Relaxed structures from a DFT study of interstitial Ni at the threading mixed (a+c) dislocation in GaN (P63mc)

They can include metastable forms and reference structures, such as a clean host or a free molecule. Learned potentials proposed many of the starting structures, and made any amorphous part.

The defect in the dipole's cell (Ga336N336Ni, charge +1, net moment 1 μB), relaxed in r2SCAN:
673
Lattice="19.2073 -19.3712 2.4399 18.9034 19.3712 -3.2153 0 0 10.3674" pbc="T T T"
N 21.72 9.212 -1.76
N 16.984 11.987 -1.817
N 23.352 11.992 -1.772
N 20.192 11.981 -1.722
N 15.585 14.817 -1.639
N 18.782 14.766 -1.585
N 21.956 14.76 -1.599
Ga 28.034 7.46 -1.496
Ga 13.688 10.162 -1.541
Ga 15.299 7.293 -1.374
Ga 26.451 10.167 -1.361
N 20.664 17.537 -1.38
N 17.496 17.568 -1.351
Ga 24.913 7.424 -1.193
Ga 16.908 10.11 -1.246
Ga 23.307 10.157 -1.163
Ga 15.378 12.923 -1.232
Ga 24.95 12.918 -1.167
Ga 26.617 4.714 -1.12
Ga 18.552 7.348 -1.13
Ga 21.76 7.386 -1.077
Ga 20.127 10.129 -1.124
Ga 18.603 12.892 -1.075
Ga 21.795 12.905 -1.057
Ga 20.333 4.613 -0.915
Ga 23.508 4.647 -0.94
Ga 17.223 15.694 -0.886
Ga 20.406 15.673 -0.883
Ga 28.59 2.072 -0.771
Ga 22.295 1.866 -0.65
Ga 25.452 1.911 -0.708
Ga 35.386 1.003 -0.554
Ga 19.135 1.827 -0.636
Ga 19.125 18.455 -0.65
Ga 30.349 -0.541 -0.519
Ga 32.241 1.244 -0.524
Ga 27.355 -0.817 -0.397
N 32.555 4.761 -0.353
N 7.085 4.643 -0.278
Ga 12.853 0.546 -0.129
Ga 34.175 3.783 -0.074
N 10.361 4.582 -0.112
N 8.859 7.393 -0.076
Ga 9.893 0.848 0.037
N 31.499 -4.372 0.126
Ga 29.576 -3.617 0.097
Ga 3.592 0.925 0.08
Ga 6.749 0.918 0.054
N 10.516 10.196 0.067
N 12.121 7.33 0.216
Ga 16.78 -3.796 0.304
Ga 5.453 3.699 0.274
Ga 8.663 3.67 0.335
N 29.559 4.791 0.294
N 13.728 4.414 0.407
Ga 7.209 6.469 0.448
N 27.98 7.469 0.441
N 13.723 10.189 0.434
Ga 11.934 3.582 0.559
Ga 10.43 6.418 0.635
N 15.331 7.293 0.599
N 26.408 10.184 0.583
Ga 31.323 -6.299 0.7
N 12.201 -4.77 0.725
N 16.924 10.126 0.72
N 15.383 12.963 0.734
Ga 15.391 -6.584 0.827
Ga 31.185 4.062 0.758
N 26.602 4.681 0.822
N 18.569 7.334 0.833
N 24.896 7.415 0.752
N 20.123 10.135 0.832
N 23.284 10.166 0.787
N 24.902 12.949 0.781
N 10.643 -7.436 0.888
N 17.127 4.512 0.925
Ga 29.604 6.61 0.897
N 21.763 7.375 0.877
Ga 12.079 9.209 0.859
N 18.585 12.916 0.884
N 21.762 12.929 0.896
N 20.361 4.584 1.044
N 23.523 4.622 1.01
Ga 13.676 6.297 1.02
Ga 13.841 -9.265 1.075
N 33.545 -1.654 1.132
Ga 28.018 9.277 1.069
Ga 13.686 12.063 1.092
N 17.152 15.725 1.068
N 20.348 15.708 1.07
N 7.557 -7.386 1.246
Ga 13.841 -4.055 1.181
N 25.491 1.874 1.249
N 28.655 1.989 1.171
Ga 15.278 9.181 1.205
Ga 12.275 -6.579 1.336
N 9.233 -4.665 1.274
Ga 33.182 -3.558 1.312
N 16.007 1.647 1.344
N 19.162 1.786 1.323
N 22.327 1.835 1.307
Ga 26.502 6.53 1.321
N 19.071 18.496 1.302
N 30.323 -0.574 1.41
N 35.372 1.033 1.404
N 32.242 1.316 1.398
Ga 28.191 3.82 1.425
Ga 16.952 6.405 1.409
Ga 18.516 9.199 1.425
Ga 24.883 9.248 1.352
Ga 16.946 11.978 1.404
Ga 10.692 -9.234 1.506
N 6.178 -4.607 1.514
N 27.348 -0.851 1.544
Ga 23.371 6.48 1.523
Ga 21.723 9.224 1.47
Ga 20.173 11.974 1.504
Ga 23.352 11.991 1.462
Ga 15.447 14.801 1.492
N 11.207 -1.981 1.564
N 21.063 -0.961 1.634
N 24.221 -0.923 1.586
Ga 15.594 3.52 1.577
Ga 20.19 6.452 1.553
Ga 18.736 14.739 1.626
Ga 21.929 14.746 1.629
N 8.073 -1.846 1.695
N 14.759 -1.36 1.696
N 17.891 -1.051 1.707
Ga 18.804 3.657 1.737
Ga 25.13 3.733 1.676
Ga 9.168 -6.5 1.788
N 4.92 -1.829 1.786
Ga 35.193 -0.851 1.848
N 12.833 0.576 1.8
Ga 21.991 3.699 1.76
Ga 20.635 17.516 1.845
Ga 10.835 -3.817 1.853
N 22.993 -3.71 1.894
N 26.178 -3.674 1.875
Ga 32.139 -0.617 1.935
N 34.141 3.855 1.858
Ga 17.471 17.535 1.869
N 19.848 -3.747 1.993
N 3.61 0.946 2.035
N 6.77 0.944 2.008
N 9.906 0.889 1.988
Ga 23.955 0.95 2.018
Ga 27.139 1.031 1.967
Ga 30.344 1.396 2.046
N 23.074 -14.725 2.134
N 24.794 -6.469 2.118
Ga 7.781 -3.704 2.148
N 29.465 -3.601 2.065
Ga 17.662 0.836 2.091
Ga 20.794 0.914 2.057
N 19.907 -14.717 2.213
N 24.822 -11.976 2.242
N 23.255 -9.232 2.237
N 21.603 -6.491 2.158
N 28.032 -6.449 2.226
N 16.756 -3.879 2.24
Ga 29.004 -1.692 2.225
Ga 14.654 0.584 2.243
Ga 33.855 2.006 2.195
N 5.474 3.721 2.231
N 21.625 -11.983 2.269
N 20.081 -9.251 2.348
N 26.471 -9.216 2.284
Ga 4.658 -3.688 2.282
Ga 22.689 -1.84 2.341
Ga 25.846 -1.798 2.306
N 8.693 3.705 2.297
N 16.779 -14.661 2.411
N 18.467 -11.973 2.438
N 18.459 -6.539 2.356
Ga 19.536 -1.881 2.416
Ga 12.879 -1.392 2.403
Ga 9.716 -0.996 2.392
N 7.227 6.484 2.408
Ga 16.382 -2.032 2.521
Ga 3.378 -0.919 2.525
Ga 6.541 -0.925 2.469
N 11.968 3.606 2.518
Ga 19.641 -18.442 2.575
N 16.927 -9.26 2.616
Ga 24.612 -4.595 2.596
Ga 27.818 -4.551 2.604
N 31.072 3.753 2.578
N 10.465 6.436 2.601
Ga 21.486 -15.679 2.747
N 31.329 -6.31 2.674
Ga 21.458 -4.626 2.653
Ga 11.57 1.709 2.716
Ga 8.397 1.824 2.733
Ga 5.228 1.854 2.73
N 15.327 -11.943 2.762
Ga 23.214 -7.379 2.809
Ga 26.413 -7.348 2.845
N 15.331 -6.559 2.765
Ga 18.369 -4.684 2.839
Ga 2.064 1.85 2.767
N 29.543 6.545 2.832
N 12.111 9.209 2.833
Ga 18.35 -15.664 2.872
Ga 23.22 -12.909 2.854
Ga 21.685 -10.156 2.927
Ga 24.859 -10.135 2.889
Ga 20.072 -7.413 2.932
Ga 7.104 4.614 2.945
Ga 32.679 4.696 2.887
Ga 20.062 -12.916 2.951
Ga 28.074 -10.119 3.01
N 13.781 -9.241 3.014
N 13.721 -3.774 2.999
N 13.735 6.309 2.998
N 27.969 9.245 3.008
Ga 18.543 -10.164 3.116
Ga 29.659 -7.289 3.083
Ga 10.365 4.539 3.101
Ga 8.843 7.373 3.143
N 13.683 12.115 3.067
Ga 16.936 -12.885 3.193
N 12.2 -11.898 3.21
Ga 16.958 -7.44 3.227
N 15.301 9.193 3.176
N 12.211 -6.525 3.275
Ga 15.309 -4.719 3.321
Ga 31.263 -4.434 3.279
N 33.083 -3.573 3.305
N 26.452 6.481 3.265
N 24.857 9.228 3.298
Ga 10.459 10.176 3.285
N 10.636 -9.207 3.447
N 28.106 3.72 3.365
N 16.976 6.391 3.374
Ga 12.079 7.308 3.426
N 18.527 9.202 3.386
N 21.716 9.214 3.423
N 16.957 12.009 3.37
N 23.35 11.992 3.411
Ga 15.407 -10.143 3.45
N 15.536 3.529 3.517
Ga 29.685 4.755 3.511
N 20.18 6.431 3.51
N 23.339 6.448 3.473
N 20.185 11.982 3.461
N 15.554 14.873 3.496
Ga 13.824 -12.805 3.606
N 25.069 3.684 3.622
Ga 13.757 4.427 3.64
Ga 13.665 10.187 3.636
N 18.794 14.761 3.585
N 21.959 14.759 3.582
Ga 13.835 -7.442 3.67
N 9.107 -6.461 3.731
N 18.763 3.628 3.695
N 21.944 3.659 3.714
Ga 28.036 7.456 3.683
N 10.737 -3.733 3.787
N 35.134 -0.83 3.792
Ga 15.292 7.303 3.808
Ga 26.451 10.166 3.822
N 20.673 17.538 3.801
N 17.521 17.58 3.829
Ga 12.264 -10.104 3.877
N 32.131 -0.626 3.861
N 27.078 0.996 3.929
Ga 16.896 10.123 3.935
Ga 15.347 12.968 3.935
Ga 12.35 -4.723 3.971
N 17.613 0.795 4.041
N 20.741 0.867 4.011
N 23.896 0.905 3.974
N 30.278 1.225 3.996
Ga 24.914 7.422 3.989
Ga 23.306 10.156 4.02
Ga 24.949 12.917 4.016
Ga 10.709 -7.413 4.133
N 7.71 -3.654 4.093
N 33.816 2.067 4.147
Ga 17.078 4.563 4.137
Ga 26.621 4.71 4.059
Ga 18.547 7.354 4.052
Ga 21.758 7.388 4.106
Ga 20.123 10.13 4.059
Ga 18.597 12.893 4.109
Ga 21.794 12.904 4.125
N 4.597 -3.647 4.232
N 28.868 -1.738 4.165
N 14.615 0.556 4.176
Ga 23.505 4.65 4.242
N 22.625 -1.888 4.295
N 25.776 -1.843 4.265
Ga 33.502 -1.785 4.326
N 12.824 -1.318 4.338
Ga 20.33 4.616 4.268
Ga 17.274 15.706 4.278
Ga 20.418 15.675 4.297
N 19.479 -1.936 4.37
N 6.478 -0.877 4.424
N 9.655 -0.943 4.35
Ga 28.619 2.053 4.408
N 19.647 -18.419 4.53
Ga 7.582 -7.384 4.488
Ga 9.262 -4.688 4.519
N 27.605 -4.65 4.541
N 24.511 -4.643 4.55
N 16.376 -2.112 4.471
N 3.32 -0.877 4.477
Ga 19.13 1.83 4.547
Ga 22.288 1.871 4.534
Ga 25.444 1.924 4.473
Ga 19.145 18.461 4.536
N 21.379 -4.673 4.603
Ga 35.344 0.968 4.611
Ga 32.168 1.216 4.606
Ga 15.981 1.723 4.566
N 21.497 -15.661 4.699
Ga 30.373 -0.717 4.661
N 11.505 1.795 4.674
N 2.008 1.889 4.72
N 5.18 1.895 4.684
N 8.354 1.874 4.689
N 18.345 -15.642 4.82
N 23.223 -12.898 4.807
N 24.855 -10.14 4.846
N 23.176 -7.405 4.762
N 26.385 -7.382 4.807
N 18.28 -4.745 4.783
Ga 6.169 -4.621 4.75
Ga 11.154 -2.067 4.799
Ga 24.172 -0.882 4.814
Ga 27.289 -0.776 4.764
N 32.61 4.821 4.818
N 20.048 -12.906 4.9
N 21.663 -10.161 4.877
N 20.017 -7.439 4.878
Ga 8.04 -1.878 4.922
Ga 14.728 -1.278 4.934
Ga 17.865 -0.989 4.93
Ga 21.027 -0.92 4.862
N 7.085 4.644 4.907
N 28.088 -10.129 4.976
Ga 29 -3.514 5.043
Ga 4.891 -1.85 5.014
N 16.903 -12.869 5.134
N 18.503 -10.169 5.06
N 29.646 -7.331 5.056
N 30.771 -4.482 5.114
Ga 22.927 -3.678 5.126
Ga 26.039 -3.647 5.12
Ga 12.851 0.547 5.055
Ga 34.174 3.772 5.098
N 10.36 4.584 5.072
N 8.861 7.399 5.11
N 16.884 -7.474 5.169
Ga 19.819 -3.708 5.228
Ga 9.891 0.849 5.22
Ga 6.746 0.918 5.238
Ga 18.115 -17.501 5.294
Ga 24.752 -6.448 5.343
N 15.185 -4.813 5.258
Ga 3.585 0.924 5.263
N 10.519 10.218 5.259
Ga 19.959 -14.755 5.448
Ga 23.11 -14.753 5.364
N 15.35 -10.161 5.39
Ga 21.592 -6.467 5.391
N 12.122 7.336 5.4
N 13.76 -12.841 5.543
Ga 21.655 -11.995 5.503
Ga 24.83 -11.988 5.47
Ga 23.255 -9.227 5.468
Ga 26.446 -9.217 5.508
Ga 27.95 -6.414 5.455
Ga 16.771 -3.795 5.488
Ga 5.452 3.699 5.458
Ga 8.662 3.671 5.519
N 29.534 4.833 5.453
Ga 20.106 -9.243 5.585
N 13.758 -7.48 5.609
Ga 18.477 -6.51 5.597
N 13.725 4.417 5.589
Ga 7.21 6.472 5.633
N 27.971 7.484 5.623
N 13.733 10.193 5.609
Ga 16.862 -14.709 5.655
Ga 18.522 -11.989 5.678
Ga 11.933 3.583 5.743
N 12.2 -10.137 5.815
Ga 10.431 6.422 5.819
N 15.332 7.293 5.781
N 26.405 10.189 5.766
Ga 16.977 -9.265 5.857
Ga 31.166 -6.315 5.866
N 12.198 -4.771 5.908
Ga 31.201 4.221 5.861
N 24.893 7.418 5.935
N 16.929 10.124 5.901
N 15.417 12.99 5.907
Ga 15.401 -11.968 5.999
Ga 15.388 -6.584 6.011
N 26.595 4.691 6.001
N 18.569 7.333 6.015
Ga 12.083 9.218 6.04
N 20.125 10.133 6.015
N 23.284 10.166 5.97
N 24.903 12.95 5.964
N 10.642 -7.436 6.072
N 17.127 4.511 6.108
Ga 29.596 6.642 6.077
N 21.762 7.375 6.06
N 18.601 12.919 6.069
N 21.768 12.929 6.079
N 20.361 4.583 6.227
N 23.521 4.626 6.193
Ga 13.675 6.298 6.203
N 17.257 15.74 6.237
Ga 13.841 -9.266 6.257
N 33.602 -1.605 6.305
Ga 28.015 9.288 6.253
Ga 13.719 12.058 6.272
N 20.385 15.712 6.251
N 7.556 -7.387 6.43
Ga 13.838 -4.056 6.366
N 25.503 1.892 6.432
N 28.728 2.013 6.371
Ga 15.283 9.178 6.388
Ga 12.272 -11.927 6.452
Ga 12.273 -6.579 6.519
N 9.232 -4.664 6.458
N 30.596 -1.373 6.488
N 16.008 1.646 6.527
N 19.163 1.786 6.506
N 22.331 1.837 6.491
Ga 26.5 6.538 6.504
Ga 24.883 9.25 6.536
N 19.096 18.505 6.488
N 35.376 1.055 6.569
N 32.175 1.288 6.566
Ga 28.191 3.847 6.588
Ga 16.953 6.404 6.593
Ga 18.52 9.196 6.608
Ga 16.965 11.969 6.582
Ga 23.356 11.99 6.645
Ga 10.69 -9.235 6.688
N 6.179 -4.607 6.697
Ga 30.914 -3.401 6.748
N 11.207 -1.981 6.748
N 27.343 -0.779 6.716
Ga 20.191 6.451 6.737
Ga 23.37 6.482 6.707
Ga 21.725 9.223 6.654
Ga 20.183 11.969 6.688
N 21.061 -0.959 6.818
N 24.218 -0.914 6.769
Ga 15.598 3.519 6.763
Ga 18.799 14.739 6.823
Ga 21.951 14.744 6.816
Ga 15.664 14.767 6.794
Ga 33.532 -3.4 6.899
N 8.073 -1.846 6.878
N 14.758 -1.36 6.88
N 17.89 -1.051 6.891
Ga 18.805 3.657 6.921
Ga 21.992 3.701 6.944
Ga 25.128 3.743 6.862
Ga 9.167 -6.5 6.971
Ga 10.835 -3.817 7.036
N 29.016 -3.47 6.982
N 4.922 -1.829 6.968
Ga 35.245 -0.809 7.027
N 12.833 0.577 6.984
N 34.126 3.839 7.034
Ga 20.652 17.518 7.033
N 22.967 -3.707 7.08
N 26.115 -3.668 7.081
Ga 17.502 17.548 7.061
N 18.05 -17.461 7.246
N 19.839 -3.746 7.178
Ga 32.148 -0.574 7.152
N 3.611 0.948 7.218
N 6.771 0.946 7.191
N 9.906 0.89 7.171
Ga 20.797 0.915 7.242
Ga 23.965 0.958 7.202
Ga 27.166 1.082 7.158
N 23.072 -14.727 7.318
N 21.599 -6.49 7.343
N 24.783 -6.466 7.302
Ga 7.782 -3.703 7.33
Ga 17.663 0.836 7.275
N 19.902 -14.724 7.397
N 24.822 -11.977 7.427
N 23.254 -9.234 7.422
N 28.016 -6.423 7.425
N 16.753 -3.878 7.424
Ga 14.654 0.584 7.426
Ga 30.494 1.928 7.356
Ga 33.853 1.987 7.362
N 5.476 3.725 7.415
N 21.624 -11.986 7.453
N 20.081 -9.252 7.532
N 26.47 -9.216 7.469
N 18.459 -6.537 7.54
Ga 4.661 -3.688 7.464
Ga 22.689 -1.836 7.527
Ga 25.845 -1.782 7.486
Ga 28.912 -1.638 7.458
N 8.693 3.706 7.481
N 16.781 -14.666 7.598
N 18.47 -11.974 7.623
Ga 19.536 -1.88 7.601
Ga 12.88 -1.393 7.587
Ga 9.717 -0.995 7.575
N 7.233 6.493 7.592
Ga 16.382 -2.031 7.706
Ga 3.385 -0.917 7.708
Ga 6.543 -0.924 7.652
N 11.968 3.607 7.702
N 31.049 3.803 7.678
Ga 19.625 -18.449 7.756
N 16.934 -9.253 7.799
Ga 21.446 -4.626 7.84
Ga 24.584 -4.591 7.79
N 10.467 6.439 7.785
Ga 21.483 -15.683 7.93
N 15.346 -11.923 7.941
N 15.332 -6.557 7.949
N 31.35 -6.269 7.861
Ga 27.777 -4.545 7.875
Ga 11.57 1.709 7.9
Ga 8.397 1.826 7.917
Ga 5.23 1.857 7.913
Ga 23.22 -12.91 8.038
Ga 23.211 -7.38 7.992
Ga 26.407 -7.349 8.026
Ga 18.365 -4.683 8.024
Ga 2.067 1.854 7.95
N 29.543 6.548 8.015
N 12.127 9.205 8.014
Ga 18.345 -15.676 8.053
Ga 20.061 -12.92 8.135
Ga 21.685 -10.158 8.111
Ga 24.86 -10.135 8.075
Ga 20.07 -7.414 8.115
Ga 7.106 4.619 8.129
Ga 32.694 4.679 8.087
Ga 28.079 -10.109 8.197
N 13.785 -9.236 8.197
N 13.721 -3.773 8.183
N 13.738 6.305 8.182
N 27.97 9.247 8.193
N 13.759 12.057 8.249
Ga 18.545 -10.165 8.3
Ga 29.681 -7.25 8.28
Ga 10.365 4.54 8.285
Ga 8.851 7.384 8.325
Ga 16.94 -12.888 8.375
N 12.207 -11.888 8.396
Ga 16.96 -7.436 8.411
N 26.451 6.483 8.448
N 15.318 9.174 8.361
N 12.212 -6.523 8.458
Ga 15.308 -4.717 8.505
N 28.106 3.737 8.535
N 24.858 9.229 8.482
Ga 10.493 10.197 8.465
Ga 15.416 -10.13 8.634
N 10.635 -9.203 8.63
Ni 31.936 -4.58 8.612
N 16.981 6.384 8.559
Ga 12.082 7.305 8.609
N 18.536 9.193 8.569
N 15.539 3.526 8.703
Ga 29.668 4.781 8.732
N 20.184 6.426 8.694
N 23.341 6.446 8.657
Ga 13.852 -12.762 8.792
N 33.453 -3.409 8.779
N 25.073 3.68 8.809
Ga 13.758 4.424 8.824
Ga 13.837 -7.439 8.853
N 9.107 -6.459 8.914
N 18.767 3.624 8.88
N 21.948 3.656 8.898
N 10.738 -3.732 8.971
N 35.199 -0.764 8.975
Ga 12.266 -10.093 9.059
N 32.141 -0.559 9.073
N 27.094 0.978 9.112
Ga 12.35 -4.722 9.155
N 17.617 0.793 9.225
N 20.748 0.863 9.195
N 23.906 0.898 9.157
N 30.319 1.367 9.175
Ga 10.71 -7.41 9.317
N 7.714 -3.653 9.276
N 33.855 2.087 9.312
Ga 17.082 4.559 9.322
N 4.609 -3.646 9.415
N 25.829 -1.841 9.442
N 28.998 -1.754 9.4
N 14.618 0.554 9.359
N 22.652 -1.889 9.482
N 12.826 -1.319 9.522
N 9.657 -0.943 9.534
N 19.491 -1.937 9.555
Ga 33.578 -1.641 9.574
N 6.483 -0.876 9.607
N 19.648 -18.413 9.712
Ga 7.582 -7.381 9.672
Ga 9.264 -4.687 9.703
N 24.613 -4.623 9.748
N 16.382 -2.112 9.655
N 3.331 -0.874 9.661
N 21.416 -4.667 9.791
N 27.929 -4.552 9.846
Ga 15.985 1.72 9.75
N 21.497 -15.657 9.883
N 23.199 -7.392 9.947
Ga 6.176 -4.62 9.934
N 11.507 1.794 9.857
N 2.019 1.894 9.903
N 5.185 1.896 9.867
N 8.357 1.874 9.873
N 18.344 -15.635 10.001
N 23.227 -12.892 9.991
N 24.869 -10.126 10.031
N 26.431 -7.35 9.988
N 18.294 -4.743 9.968
Ga 11.155 -2.066 9.982
Ga 21.044 -0.924 10.045
Ga 24.207 -0.89 9.999
N 20.049 -12.902 10.084
N 21.67 -10.155 10.061
N 20.026 -7.436 10.062
Ga 8.044 -1.878 10.106
Ga 14.732 -1.278 10.118
Ga 17.873 -0.991 10.114
N 18.504 -10.17 10.244
N 28.109 -10.106 10.162
Ga 4.898 -1.849 10.199
N 16.897 -12.874 10.317
N 29.742 -7.276 10.25
Ga 22.982 -3.678 10.309
Ga 26.191 -3.632 10.293
N 16.887 -7.475 10.353
N 15.191 -4.812 10.441
Ga 19.84 -3.709 10.411
Ga 18.122 -17.49 10.477
Ga 23.112 -14.749 10.548
Ga 24.783 -6.437 10.528
Ga 19.96 -14.751 10.632
N 15.348 -10.168 10.576
Ga 21.605 -6.465 10.574
Ga 28.021 -6.403 10.637
N 13.752 -12.861 10.733
Ga 21.657 -11.991 10.687
Ga 24.835 -11.979 10.653
Ga 23.264 -9.219 10.652
Ga 26.464 -9.198 10.693
Ga 16.854 -14.716 10.835
Ga 20.108 -9.242 10.769
N 13.76 -7.48 10.793
Ga 18.482 -6.511 10.781
Ga 18.519 -11.991 10.862
N 12.201 -10.137 10.998
Ga 16.977 -9.268 11.043
Ga 15.398 -11.975 11.19
Ga 12.272 -11.924 11.64
N 18.078 -17.44 12.43
